Relaxed structures from a DFT study of these cases:
- a 2-atom Cu cluster on β-Si3N4(0001) with 6.0 Si-H and 6.0 NH per nm²
- a single Cu adatom on β-Si3N4(0001) with 6.0 Si-H and 6.0 NH per nm²
- a 3-atom Cu cluster on β-Si3N4(0001) with 6.0 Si-H and 6.0 NH per nm²
- a 4-atom Cu cluster on β-Si3N4(0001) with 6.0 Si-H and 6.0 NH per nm²
- a 5-atom Cu cluster on β-Si3N4(0001) with 6.0 Si-H and 6.0 NH per nm²
- a 6-atom Cu cluster on β-Si3N4(0001) with 6.0 Si-H and 6.0 NH per nm²

They can include metastable forms and reference structures, such as a clean host or a free molecule. Learned potentials proposed many of the starting structures, and made any amorphous part.

A slab (Cu3H36N60Si45, net moment 1 μB), relaxed in rev-vdW-DF2 with the first 60 atoms held:
144
Lattice="13.1581 0 0 -6.5791 11.3953 0 0 0 26.7" pbc="T T F"
H 10.907 0.976 2
H 6.859 1.36 2
H 1.971 1.461 2
H 4.328 4.775 2
H 0.28 5.159 2
H 8.55 5.26 2
H -2.251 8.573 2
H 6.859 8.957 2
H 1.971 9.058 2
H 4.547 1.866 2.36
H -0.658 2.726 2.36
H 9.269 3.005 2.36
H -2.032 5.664 2.36
H 5.922 6.525 2.36
H 2.69 6.803 2.36
H 4.547 9.463 2.36
H -0.657 10.323 2.36
H -3.889 10.601 2.36
N 8.772 0 3.197
Si 10.487 0.212 3.197
Si 7.731 1.379 3.197
Si 1.52 2.207 3.197
N -0.204 2.392 3.197
N 4.609 2.426 3.197
N 8.752 2.779 3.197
N 2.193 3.798 3.197
Si 3.908 4.011 3.197
Si 1.152 5.177 3.197
Si 8.099 6.006 3.197
N -1.97 6.225 3.197
N 6.376 6.19 3.197
N 2.173 6.577 3.197
N -4.386 7.597 3.197
Si -2.672 7.809 3.197
Si 7.731 8.975 3.197
Si 1.52 9.804 3.197
N -0.204 9.989 3.197
N 4.609 10.023 3.197
N -4.406 10.375 3.197
N 4.386 0 4.649
N 10.985 1.02 4.649
N 1.97 1.372 4.649
N 6.782 1.406 4.649
Si 5.059 1.591 4.649
Si -1.152 2.42 4.649
Si 9.251 3.586 4.649
N -2.193 3.798 4.649
N 4.406 4.818 4.649
N 0.203 5.205 4.649
N 8.549 5.171 4.649
Si -1.52 5.39 4.649
Si 5.427 6.218 4.649
Si 2.672 7.384 4.649
N 4.386 7.597 4.649
N -2.173 8.617 4.649
N 1.97 8.969 4.649
N 6.782 9.003 4.649
Si 5.059 9.188 4.649
Si -1.152 10.017 4.649
Si -3.908 11.183 4.649
N 8.771 0.002 6.125
Si 10.489 0.21 6.109
Si 7.732 1.387 6.111
Si 1.512 2.203 6.112
N -0.217 2.394 6.114
N 4.614 2.412 6.114
N 8.761 2.792 6.114
N 2.194 3.794 6.133
Si 3.915 4.005 6.113
Si 1.156 5.182 6.11
Si 8.091 6.004 6.106
N -1.959 6.219 6.117
N 6.36 6.192 6.116
N 2.182 6.588 6.115
N 8.769 7.597 6.121
Si -2.672 7.808 6.106
Si 7.728 8.978 6.105
Si 1.515 9.805 6.109
N -0.216 9.983 6.111
N 4.614 10.012 6.112
N -4.398 10.384 6.119
N 6.778 8.972 7.548
N 10.968 1.024 7.558
N 1.966 1.378 7.573
N 6.791 1.394 7.56
Si 5.073 1.6 7.595
Si -1.155 2.41 7.589
Si 9.242 3.594 7.59
N 4.394 4.814 7.566
N 0.216 5.189 7.561
N 8.568 5.191 7.554
Si -1.503 5.397 7.59
Si 5.424 6.207 7.593
Si 2.655 7.396 7.592
N -2.216 8.641 7.559
N 1.982 8.99 7.559
Si 5.059 9.192 7.588
Si -1.142 10.01 7.59
Si -3.904 11.195 7.583
N -2.191 3.804 7.701
N 4.38 7.596 7.705
N -2.19 11.393 7.678
Si 10.476 0.267 9.049
N -0.147 2.371 8.99
N 4.587 2.47 8.996
N 8.703 2.749 8.991
Si 8.153 5.99 9.04
N 6.443 6.18 8.989
N -1.961 6.298 8.993
N 2.112 6.555 8.996
Si -2.666 7.863 9.043
Si 7.667 8.909 9.039
N -0.148 9.966 8.99
N 4.617 10.095 8.992
Si 7.689 1.355 9.057
Si 1.568 2.218 9.053
Si 3.914 4.05 9.059
Si 1.113 5.159 9.054
Si 1.56 9.79 9.053
N -4.495 10.382 9.063
N 8.772 0.004 9.199
N 2.199 3.815 9.206
N -4.373 7.608 9.168
H -5.063 11.086 9.56
H 4.539 1.882 9.843
H -0.617 2.682 9.841
H 9.202 3.001 9.844
H 2.612 6.811 9.848
H 4.53 9.52 9.832
H -0.613 10.354 9.83
H -1.963 5.753 9.856
H 5.962 6.407 9.86
H 10.958 1.063 10.21
H 1.991 1.394 10.219
H 6.761 1.368 10.222
H 4.395 4.849 10.218
H 0.184 5.165 10.216
H 8.606 5.203 10.217
H 2.023 8.98 10.211
H 6.756 8.972 10.205
H -2.174 8.66 10.251
Cu -3.108 10.159 10.528
Cu 4.85 0.143 11.81
Cu -3.414 10.23 12.84

A slab (Cu4H36N60Si45), relaxed in r2SCAN+rVV10 with the first 60 atoms held:
145
Lattice="13.1581 0 0 -6.5791 11.3953 0 0 0 26.7" pbc="T T F"
H 10.907 0.976 2
H 6.859 1.36 2
H 1.971 1.461 2
H 4.328 4.775 2
H 0.28 5.159 2
H 8.55 5.26 2
H -2.251 8.573 2
H 6.859 8.957 2
H 1.971 9.058 2
H 4.547 1.866 2.36
H -0.658 2.726 2.36
H 9.269 3.005 2.36
H -2.032 5.664 2.36
H 5.922 6.525 2.36
H 2.69 6.803 2.36
H 4.547 9.463 2.36
H -0.657 10.323 2.36
H -3.889 10.601 2.36
N 8.772 0 3.197
Si 10.487 0.212 3.197
Si 7.731 1.379 3.197
Si 1.52 2.207 3.197
N -0.204 2.392 3.197
N 4.609 2.426 3.197
N 8.752 2.779 3.197
N 2.193 3.798 3.197
Si 3.908 4.011 3.197
Si 1.152 5.177 3.197
Si 8.099 6.006 3.197
N -1.97 6.225 3.197
N 6.376 6.19 3.197
N 2.173 6.577 3.197
N -4.386 7.597 3.197
Si -2.672 7.809 3.197
Si 7.731 8.975 3.197
Si 1.52 9.804 3.197
N -0.204 9.989 3.197
N 4.609 10.023 3.197
N -4.406 10.375 3.197
N 4.386 0 4.649
N 10.985 1.02 4.649
N 1.97 1.372 4.649
N 6.782 1.406 4.649
Si 5.059 1.591 4.649
Si -1.152 2.42 4.649
Si 9.251 3.586 4.649
N -2.193 3.798 4.649
N 4.406 4.818 4.649
N 0.203 5.205 4.649
N 8.549 5.171 4.649
Si -1.52 5.39 4.649
Si 5.427 6.218 4.649
Si 2.672 7.384 4.649
N 4.386 7.597 4.649
N -2.173 8.617 4.649
N 1.97 8.969 4.649
N 6.782 9.003 4.649
Si 5.059 9.188 4.649
Si -1.152 10.017 4.649
Si -3.908 11.183 4.649
N 8.776 0 6.114
Si 10.493 0.197 6.1
Si 7.743 1.387 6.095
Si 1.503 2.21 6.089
N -0.224 2.388 6.105
N 4.611 2.414 6.101
N 8.762 2.793 6.106
N 2.184 3.795 6.112
Si 3.901 3.999 6.091
Si 1.156 5.188 6.097
Si 8.089 6.015 6.094
N -1.965 6.217 6.101
N 6.362 6.188 6.101
N 2.18 6.588 6.102
N 8.762 7.607 6.12
Si -2.678 7.802 6.093
Si 7.729 8.994 6.12
Si 1.513 9.806 6.095
N -0.214 9.986 6.099
N 4.617 10.007 6.097
N -4.397 10.392 6.097
N 1.977 1.381 7.535
N 6.797 1.398 7.534
N 4.368 4.812 7.528
N 0.21 5.195 7.539
N 8.577 5.207 7.532
N -2.204 8.623 7.532
N 1.972 8.98 7.534
Si -3.878 11.205 7.535
N 10.973 1.009 7.556
Si 5.087 1.598 7.563
Si -1.176 2.413 7.562
Si 9.236 3.615 7.569
Si -1.508 5.396 7.568
Si 5.419 6.181 7.564
Si 2.666 7.396 7.568
N 6.793 9.045 7.584
Si 5.069 9.171 7.559
Si -1.152 9.994 7.562
N 4.41 0.004 7.656
N 10.959 3.804 7.673
N 4.393 7.58 7.663
N -0.148 2.406 8.934
N 4.59 2.482 8.948
N 6.427 6.07 8.942
N 4.475 10.029 8.914
Si 10.446 0.227 9.012
Si 7.693 1.367 9.015
Si 1.549 2.222 8.984
N 8.697 2.754 8.954
Si 3.9 4.051 9.01
Si 1.12 5.158 9.016
Si 8.134 6.007 9.011
N -1.996 6.293 8.951
N 2.13 6.54 8.957
Si -2.71 7.85 9.003
Si 1.555 9.79 9.012
N -0.15 9.957 8.951
N -4.337 10.331 8.952
Si 7.649 8.994 9.123
N 8.749 0.01 9.167
N 2.193 3.8 9.164
N 8.741 7.626 9.179
H -3.554 10.259 9.597
H 4.26 9.439 9.722
H 4.619 1.952 9.809
H -0.596 2.674 9.801
H 9.149 3.037 9.814
H -2.05 5.738 9.795
H 5.965 6.387 9.787
H 2.63 6.786 9.803
H -0.604 10.272 9.799
Cu 0.957 0.011 10.227
H 10.892 1.113 10.208
H 1.959 1.41 10.223
H 6.772 1.391 10.171
H 4.367 4.826 10.176
H 0.205 5.17 10.177
H 8.606 5.211 10.166
H 6.422 8.142 10.185
H -2.229 8.65 10.155
H 2.004 8.998 10.176
Cu 6.3 9.498 10.851
Cu 11.941 0.168 11.142
Cu 4.479 9.679 12.277

A slab (Cu4H36N60Si45), relaxed in r2SCAN+rVV10 with the first 60 atoms held:
145
Lattice="13.1581 0 0 -6.5791 11.3953 0 0 0 26.7" pbc="T T F"
H 10.907 0.976 2
H 6.859 1.36 2
H 1.971 1.461 2
H 4.328 4.775 2
H 0.28 5.159 2
H 8.55 5.26 2
H -2.251 8.573 2
H 6.859 8.957 2
H 1.971 9.058 2
H 4.547 1.866 2.36
H -0.658 2.726 2.36
H 9.269 3.005 2.36
H -2.032 5.664 2.36
H 5.922 6.525 2.36
H 2.69 6.803 2.36
H 4.547 9.463 2.36
H -0.657 10.323 2.36
H -3.889 10.601 2.36
N 8.772 0 3.197
Si 10.487 0.212 3.197
Si 7.731 1.379 3.197
Si 1.52 2.207 3.197
N -0.204 2.392 3.197
N 4.609 2.426 3.197
N 8.752 2.779 3.197
N 2.193 3.798 3.197
Si 3.908 4.011 3.197
Si 1.152 5.177 3.197
Si 8.099 6.006 3.197
N -1.97 6.225 3.197
N 6.376 6.19 3.197
N 2.173 6.577 3.197
N -4.386 7.597 3.197
Si -2.672 7.809 3.197
Si 7.731 8.975 3.197
Si 1.52 9.804 3.197
N -0.204 9.989 3.197
N 4.609 10.023 3.197
N -4.406 10.375 3.197
N 4.386 0 4.649
N 10.985 1.02 4.649
N 1.97 1.372 4.649
N 6.782 1.406 4.649
Si 5.059 1.591 4.649
Si -1.152 2.42 4.649
Si 9.251 3.586 4.649
N -2.193 3.798 4.649
N 4.406 4.818 4.649
N 0.203 5.205 4.649
N 8.549 5.171 4.649
Si -1.52 5.39 4.649
Si 5.427 6.218 4.649
Si 2.672 7.384 4.649
N 4.386 7.597 4.649
N -2.173 8.617 4.649
N 1.97 8.969 4.649
N 6.782 9.003 4.649
Si 5.059 9.188 4.649
Si -1.152 10.017 4.649
Si -3.908 11.183 4.649
N 8.771 0.002 6.113
Si 10.488 0.202 6.095
Si 7.738 1.386 6.094
Si 1.511 2.211 6.096
N -0.219 2.392 6.108
N 4.617 2.416 6.096
N 8.761 2.791 6.107
N 2.193 3.797 6.112
Si 3.911 4.001 6.094
Si 1.16 5.184 6.095
Si 8.088 6.009 6.095
N -1.96 6.213 6.108
N 6.362 6.188 6.103
N 2.178 6.589 6.103
N -4.385 7.596 6.106
Si -2.671 7.8 6.096
Si 7.736 8.98 6.094
Si 1.511 9.807 6.094
N -0.217 9.984 6.1
N 4.614 10.011 6.103
N -4.403 10.388 6.097
N 10.956 1.025 7.536
N 1.99 1.395 7.543
N 6.788 1.384 7.536
N 4.38 4.829 7.529
N 0.213 5.183 7.538
N 8.564 5.189 7.536
N -2.202 8.623 7.545
N 1.998 8.989 7.528
N 6.781 8.956 7.522
Si 5.069 1.593 7.562
Si -1.161 2.401 7.574
Si 9.24 3.601 7.573
Si -1.501 5.391 7.574
Si 5.419 6.206 7.567
Si 2.665 7.398 7.567
Si 5.073 9.183 7.566
Si -1.157 10.007 7.565
Si -3.916 11.192 7.562
N 4.385 0 7.656
N -2.192 3.799 7.696
N 4.384 7.594 7.68
N 4.593 2.499 8.932
N -0.134 9.936 8.934
N -4.493 10.332 8.913
Si 10.478 0.25 9.012
Si 7.707 1.338 8.997
Si 1.564 2.214 9
N -0.14 2.351 8.963
N 8.688 2.74 8.959
Si 3.902 4.059 9.004
Si 1.119 5.154 9.015
Si 8.136 5.99 9.013
N 6.433 6.155 8.954
N -1.972 6.298 8.962
N 2.116 6.544 8.953
Si -2.704 7.843 9
Si 7.682 8.943 9.005
Si 1.566 9.783 9.007
N 4.609 10.089 8.95
N 2.193 3.803 9.168
N 8.766 7.596 9.159
N 2.192 11.391 9.16
H 4.412 1.892 9.751
H -0.594 2.668 9.811
H 9.199 2.965 9.803
H -2.047 5.736 9.801
H 5.976 6.469 9.8
H 2.616 6.787 9.799
H 4.624 9.556 9.81
H -0.63 10.177 9.806
H -4.086 10.606 9.82
H 10.945 1.039 10.174
H 6.773 1.347 10.205
H 2.013 1.407 10.235
H 4.363 4.85 10.165
H 0.201 5.164 10.175
H 8.59 5.191 10.172
H -2.178 8.611 10.232
H 6.761 8.945 10.162
H 2.011 8.989 10.171
Cu 5.391 0.486 10.981
Cu -2.524 9.932 11.284
Cu 3.066 0.584 11.363
Cu -4.657 10.139 12.262

A slab (Cu4H36N60Si45), relaxed in r2SCAN+rVV10 with the first 60 atoms held:
145
Lattice="13.1581 0 0 -6.5791 11.3953 0 0 0 26.7" pbc="T T F"
H 10.907 0.976 2
H 6.859 1.36 2
H 1.971 1.461 2
H 4.328 4.775 2
H 0.28 5.159 2
H 8.55 5.26 2
H -2.251 8.573 2
H 6.859 8.957 2
H 1.971 9.058 2
H 4.547 1.866 2.36
H -0.658 2.726 2.36
H 9.269 3.005 2.36
H -2.032 5.664 2.36
H 5.922 6.525 2.36
H 2.69 6.803 2.36
H 4.547 9.463 2.36
H -0.657 10.323 2.36
H -3.889 10.601 2.36
N 8.772 0 3.197
Si 10.487 0.212 3.197
Si 7.731 1.379 3.197
Si 1.52 2.207 3.197
N -0.204 2.392 3.197
N 4.609 2.426 3.197
N 8.752 2.779 3.197
N 2.193 3.798 3.197
Si 3.908 4.011 3.197
Si 1.152 5.177 3.197
Si 8.099 6.006 3.197
N -1.97 6.225 3.197
N 6.376 6.19 3.197
N 2.173 6.577 3.197
N -4.386 7.597 3.197
Si -2.672 7.809 3.197
Si 7.731 8.975 3.197
Si 1.52 9.804 3.197
N -0.204 9.989 3.197
N 4.609 10.023 3.197
N -4.406 10.375 3.197
N 4.386 0 4.649
N 10.985 1.02 4.649
N 1.97 1.372 4.649
N 6.782 1.406 4.649
Si 5.059 1.591 4.649
Si -1.152 2.42 4.649
Si 9.251 3.586 4.649
N -2.193 3.798 4.649
N 4.406 4.818 4.649
N 0.203 5.205 4.649
N 8.549 5.171 4.649
Si -1.52 5.39 4.649
Si 5.427 6.218 4.649
Si 2.672 7.384 4.649
N 4.386 7.597 4.649
N -2.173 8.617 4.649
N 1.97 8.969 4.649
N 6.782 9.003 4.649
Si 5.059 9.188 4.649
Si -1.152 10.017 4.649
Si -3.908 11.183 4.649
N 8.772 0.002 6.111
Si 10.489 0.202 6.095
Si 7.738 1.384 6.096
Si 1.51 2.211 6.095
N -0.219 2.392 6.107
N 4.62 2.417 6.1
N 8.757 2.793 6.108
N 2.193 3.797 6.112
Si 3.91 4.002 6.095
Si 1.16 5.183 6.095
Si 8.088 6.009 6.096
N -1.963 6.212 6.108
N 6.362 6.189 6.103
N 2.181 6.588 6.103
N -4.386 7.596 6.113
Si -2.671 7.8 6.096
Si 7.737 8.983 6.094
Si 1.513 9.807 6.093
N -0.215 9.985 6.096
N 4.619 10.013 6.103
N -4.402 10.388 6.097
N 10.961 1.024 7.536
N 1.984 1.388 7.537
N 6.79 1.379 7.545
N 4.376 4.831 7.529
N 0.213 5.181 7.536
N 8.563 5.19 7.538
N -2.202 8.622 7.543
N 2.012 8.992 7.521
N 6.788 8.978 7.531
Si 5.07 1.592 7.565
Si -1.16 2.404 7.573
Si 9.239 3.602 7.573
Si -1.5 5.39 7.573
Si 5.419 6.205 7.568
Si 2.669 7.399 7.565
Si 5.074 9.187 7.568
Si -1.157 10.005 7.56
Si -3.915 11.191 7.563
N 4.386 -0.001 7.657
N -2.194 3.799 7.696
N 4.39 7.596 7.681
N 4.616 2.51 8.935
N -0.123 9.933 8.909
N -4.46 10.327 8.935
Si 10.482 0.253 9.013
Si 7.716 1.333 9
Si 1.566 2.207 8.999
N -0.14 2.357 8.96
N 8.69 2.739 8.963
Si 3.902 4.06 9.007
Si 1.123 5.152 9.012
Si 8.136 5.99 9.016
N 6.434 6.159 8.954
N -1.968 6.298 8.963
N 2.117 6.545 8.95
Si -2.697 7.844 9.002
Si 7.694 8.948 9.006
Si 1.572 9.778 9.004
N 4.61 10.09 8.954
N 2.196 3.801 9.161
N 8.769 7.596 9.171
N 2.196 11.39 9.16
H 4.619 1.948 9.799
H -0.589 2.693 9.801
H 9.214 2.955 9.802
H -2.016 5.745 9.809
H 5.974 6.471 9.8
H 2.585 6.811 9.806
H 4.569 9.538 9.802
H -0.568 10.127 9.817
H -3.854 10.485 9.756
H 10.946 1.045 10.173
H 2.031 1.397 10.201
H 6.788 1.421 10.231
H 4.367 4.846 10.17
H 0.206 5.162 10.173
H 8.587 5.189 10.175
H -2.22 8.63 10.237
H 2.027 8.98 10.163
H 6.776 8.954 10.166
Cu 3.486 0.598 11.065
Cu 5.859 0.419 11.251
Cu -1.994 9.939 11.412
Cu 0.204 9.881 12.229

A slab (Cu4H36N60Si45), relaxed in r2SCAN+rVV10 with the first 60 atoms held:
145
Lattice="13.1581 0 0 -6.5791 11.3953 0 0 0 26.7" pbc="T T F"
H 10.907 0.976 2
H 6.859 1.36 2
H 1.971 1.461 2
H 4.328 4.775 2
H 0.28 5.159 2
H 8.55 5.26 2
H -2.251 8.573 2
H 6.859 8.957 2
H 1.971 9.058 2
H 4.547 1.866 2.36
H -0.658 2.726 2.36
H 9.269 3.005 2.36
H -2.032 5.664 2.36
H 5.922 6.525 2.36
H 2.69 6.803 2.36
H 4.547 9.463 2.36
H -0.657 10.323 2.36
H -3.889 10.601 2.36
N 8.772 0 3.197
Si 10.487 0.212 3.197
Si 7.731 1.379 3.197
Si 1.52 2.207 3.197
N -0.204 2.392 3.197
N 4.609 2.426 3.197
N 8.752 2.779 3.197
N 2.193 3.798 3.197
Si 3.908 4.011 3.197
Si 1.152 5.177 3.197
Si 8.099 6.006 3.197
N -1.97 6.225 3.197
N 6.376 6.19 3.197
N 2.173 6.577 3.197
N -4.386 7.597 3.197
Si -2.672 7.809 3.197
Si 7.731 8.975 3.197
Si 1.52 9.804 3.197
N -0.204 9.989 3.197
N 4.609 10.023 3.197
N -4.406 10.375 3.197
N 4.386 0 4.649
N 10.985 1.02 4.649
N 1.97 1.372 4.649
N 6.782 1.406 4.649
Si 5.059 1.591 4.649
Si -1.152 2.42 4.649
Si 9.251 3.586 4.649
N -2.193 3.798 4.649
N 4.406 4.818 4.649
N 0.203 5.205 4.649
N 8.549 5.171 4.649
Si -1.52 5.39 4.649
Si 5.427 6.218 4.649
Si 2.672 7.384 4.649
N 4.386 7.597 4.649
N -2.173 8.617 4.649
N 1.97 8.969 4.649
N 6.782 9.003 4.649
Si 5.059 9.188 4.649
Si -1.152 10.017 4.649
Si -3.908 11.183 4.649
N 8.783 0.004 6.117
Si 10.5 0.205 6.113
Si 7.741 1.383 6.095
Si 1.504 2.213 6.096
N -0.221 2.395 6.101
N 4.619 2.412 6.105
N 8.758 2.792 6.104
N 2.192 3.799 6.112
Si 3.908 3.997 6.095
Si 1.156 5.182 6.096
Si 8.092 6.016 6.091
N -1.964 6.213 6.104
N 6.363 6.194 6.103
N 2.174 6.591 6.102
N -4.385 7.604 6.113
Si -2.666 7.8 6.097
Si 7.742 8.987 6.089
Si 1.515 9.814 6.093
N -0.215 9.988 6.103
N 4.617 10.007 6.097
N -4.4 10.392 6.106
N 1.973 1.393 7.538
N 6.795 1.364 7.531
N 4.389 4.813 7.533
N 0.21 5.189 7.535
N 8.569 5.206 7.529
N -2.191 8.619 7.539
N 1.992 8.996 7.535
N 6.786 8.989 7.533
Si 5.068 9.156 7.536
N 11.011 0.994 7.569
Si 5.083 1.589 7.57
Si -1.158 2.415 7.573
Si 9.228 3.61 7.567
Si -1.508 5.386 7.571
Si 5.419 6.193 7.566
Si 2.651 7.397 7.565
Si -1.157 10.006 7.569
Si -3.912 11.21 7.565
N 4.387 0.001 7.679
N 10.954 3.797 7.675
N 4.377 7.58 7.665
N 8.621 2.792 8.944
N 6.436 6.175 8.949
N -4.465 10.347 8.946
Si 7.705 1.349 9.01
Si 1.571 2.211 9.017
N -0.131 2.432 8.95
N 4.612 2.49 8.954
Si 3.905 4.05 9.013
Si 1.121 5.15 9.012
Si 8.14 5.996 9.009
N -1.98 6.283 8.958
N 2.112 6.549 8.954
Si -2.671 7.849 9.017
Si 7.722 8.944 8.987
Si 1.566 9.815 9.004
N -0.137 9.974 8.953
N 4.56 10.008 8.96
Si 10.526 0.282 9.094
N 8.806 0.011 9.172
N 2.204 3.81 9.159
N -4.384 7.602 9.158
H 4.081 9.37 9.593
H -0.517 2.951 9.744
H 4.583 1.941 9.804
H 9.095 3.057 9.799
H -2.01 5.73 9.806
H 5.963 6.41 9.812
H 2.614 6.783 9.801
H -0.592 10.293 9.798
H -4.063 10.65 9.824
H 10.462 1.777 10.088
H 6.785 1.336 10.169
H 2.021 1.395 10.17
H 4.385 4.841 10.169
H 0.205 5.155 10.173
H 8.582 5.207 10.176
H -2.205 8.635 10.178
H 2.028 9.004 10.157
H 6.813 8.953 10.226
Cu 6.067 10.49 10.338
Cu 11.65 1.207 10.814
Cu 0.27 0.528 12.018
Cu -0.666 2.665 12.417

A slab (Cu4H36N60Si45), relaxed in r2SCAN+rVV10 with the first 60 atoms held:
145
Lattice="13.1581 0 0 -6.5791 11.3953 0 0 0 26.7" pbc="T T F"
H 10.907 0.976 2
H 6.859 1.36 2
H 1.971 1.461 2
H 4.328 4.775 2
H 0.28 5.159 2
H 8.55 5.26 2
H -2.251 8.573 2
H 6.859 8.957 2
H 1.971 9.058 2
H 4.547 1.866 2.36
H -0.658 2.726 2.36
H 9.269 3.005 2.36
H -2.032 5.664 2.36
H 5.922 6.525 2.36
H 2.69 6.803 2.36
H 4.547 9.463 2.36
H -0.657 10.323 2.36
H -3.889 10.601 2.36
N 8.772 0 3.197
Si 10.487 0.212 3.197
Si 7.731 1.379 3.197
Si 1.52 2.207 3.197
N -0.204 2.392 3.197
N 4.609 2.426 3.197
N 8.752 2.779 3.197
N 2.193 3.798 3.197
Si 3.908 4.011 3.197
Si 1.152 5.177 3.197
Si 8.099 6.006 3.197
N -1.97 6.225 3.197
N 6.376 6.19 3.197
N 2.173 6.577 3.197
N -4.386 7.597 3.197
Si -2.672 7.809 3.197
Si 7.731 8.975 3.197
Si 1.52 9.804 3.197
N -0.204 9.989 3.197
N 4.609 10.023 3.197
N -4.406 10.375 3.197
N 4.386 0 4.649
N 10.985 1.02 4.649
N 1.97 1.372 4.649
N 6.782 1.406 4.649
Si 5.059 1.591 4.649
Si -1.152 2.42 4.649
Si 9.251 3.586 4.649
N -2.193 3.798 4.649
N 4.406 4.818 4.649
N 0.203 5.205 4.649
N 8.549 5.171 4.649
Si -1.52 5.39 4.649
Si 5.427 6.218 4.649
Si 2.672 7.384 4.649
N 4.386 7.597 4.649
N -2.173 8.617 4.649
N 1.97 8.969 4.649
N 6.782 9.003 4.649
Si 5.059 9.188 4.649
Si -1.152 10.017 4.649
Si -3.908 11.183 4.649
N 8.785 0.004 6.12
Si 10.503 0.206 6.122
Si 7.743 1.383 6.094
Si 1.502 2.21 6.098
N -0.222 2.392 6.098
N 4.616 2.41 6.106
N 8.757 2.792 6.101
N 2.191 3.796 6.117
Si 3.908 3.996 6.095
Si 1.155 5.183 6.096
Si 8.092 6.018 6.091
N -1.965 6.213 6.103
N 6.364 6.195 6.101
N 2.176 6.587 6.099
N -4.385 7.607 6.113
Si -2.664 7.8 6.097
Si 7.741 8.989 6.089
Si 1.516 9.813 6.093
N -0.213 9.989 6.101
N 4.618 10.007 6.097
N -4.4 10.396 6.105
N 6.8 1.365 7.532
N 4.391 4.809 7.533
N 0.211 5.198 7.534
N 8.563 5.207 7.529
N -2.185 8.616 7.539
N 1.989 8.992 7.533
N 6.786 8.994 7.535
Si 5.063 9.15 7.534
N 11.016 0.989 7.587
N 1.967 1.388 7.554
Si 5.091 1.589 7.569
Si -1.171 2.419 7.562
Si 9.222 3.612 7.564
Si -1.508 5.387 7.568
Si 5.42 6.19 7.562
Si 2.652 7.396 7.561
Si -1.152 10.003 7.568
Si -3.902 11.208 7.561
N 4.393 0.001 7.675
N 10.947 3.8 7.664
N 4.378 7.573 7.655
N -0.128 2.507 8.913
N 8.624 2.794 8.941
N 6.433 6.179 8.948
N -4.426 10.324 8.935
Si 7.714 1.348 9.011
Si 1.555 2.237 9.01
N 4.615 2.486 8.954
Si 3.918 4.05 9.015
Si 1.122 5.153 9.012
Si 8.137 5.992 9.011
N -1.983 6.279 8.957
N 2.12 6.546 8.951
Si -2.672 7.846 9.015
Si 7.728 8.944 8.983
Si 1.573 9.817 9.004
N -0.132 9.977 8.951
N 4.533 9.981 8.95
Si 10.543 0.268 9.126
N 8.812 0.012 9.18
N 2.216 3.813 9.168
N -4.386 7.598 9.164
H 4.081 9.336 9.594
H -0.538 2.963 9.732
H 4.635 1.953 9.813
H 9.145 3.02 9.782
H -2.025 5.722 9.802
H 5.961 6.427 9.807
H 2.618 6.783 9.799
H -0.583 10.313 9.792
H -3.952 10.565 9.797
H 6.787 1.336 10.164
H 2.085 1.403 10.205
H 4.401 4.836 10.171
H 0.212 5.16 10.177
H 8.576 5.201 10.177
H -2.204 8.633 10.176
H 2.026 9 10.155
H 6.821 8.994 10.224
Cu 6.107 10.556 10.234
H 10.416 1.814 10.254
Cu 11.633 1.175 10.865
Cu 0.737 0.97 11.149
Cu -0.466 2.663 12.291
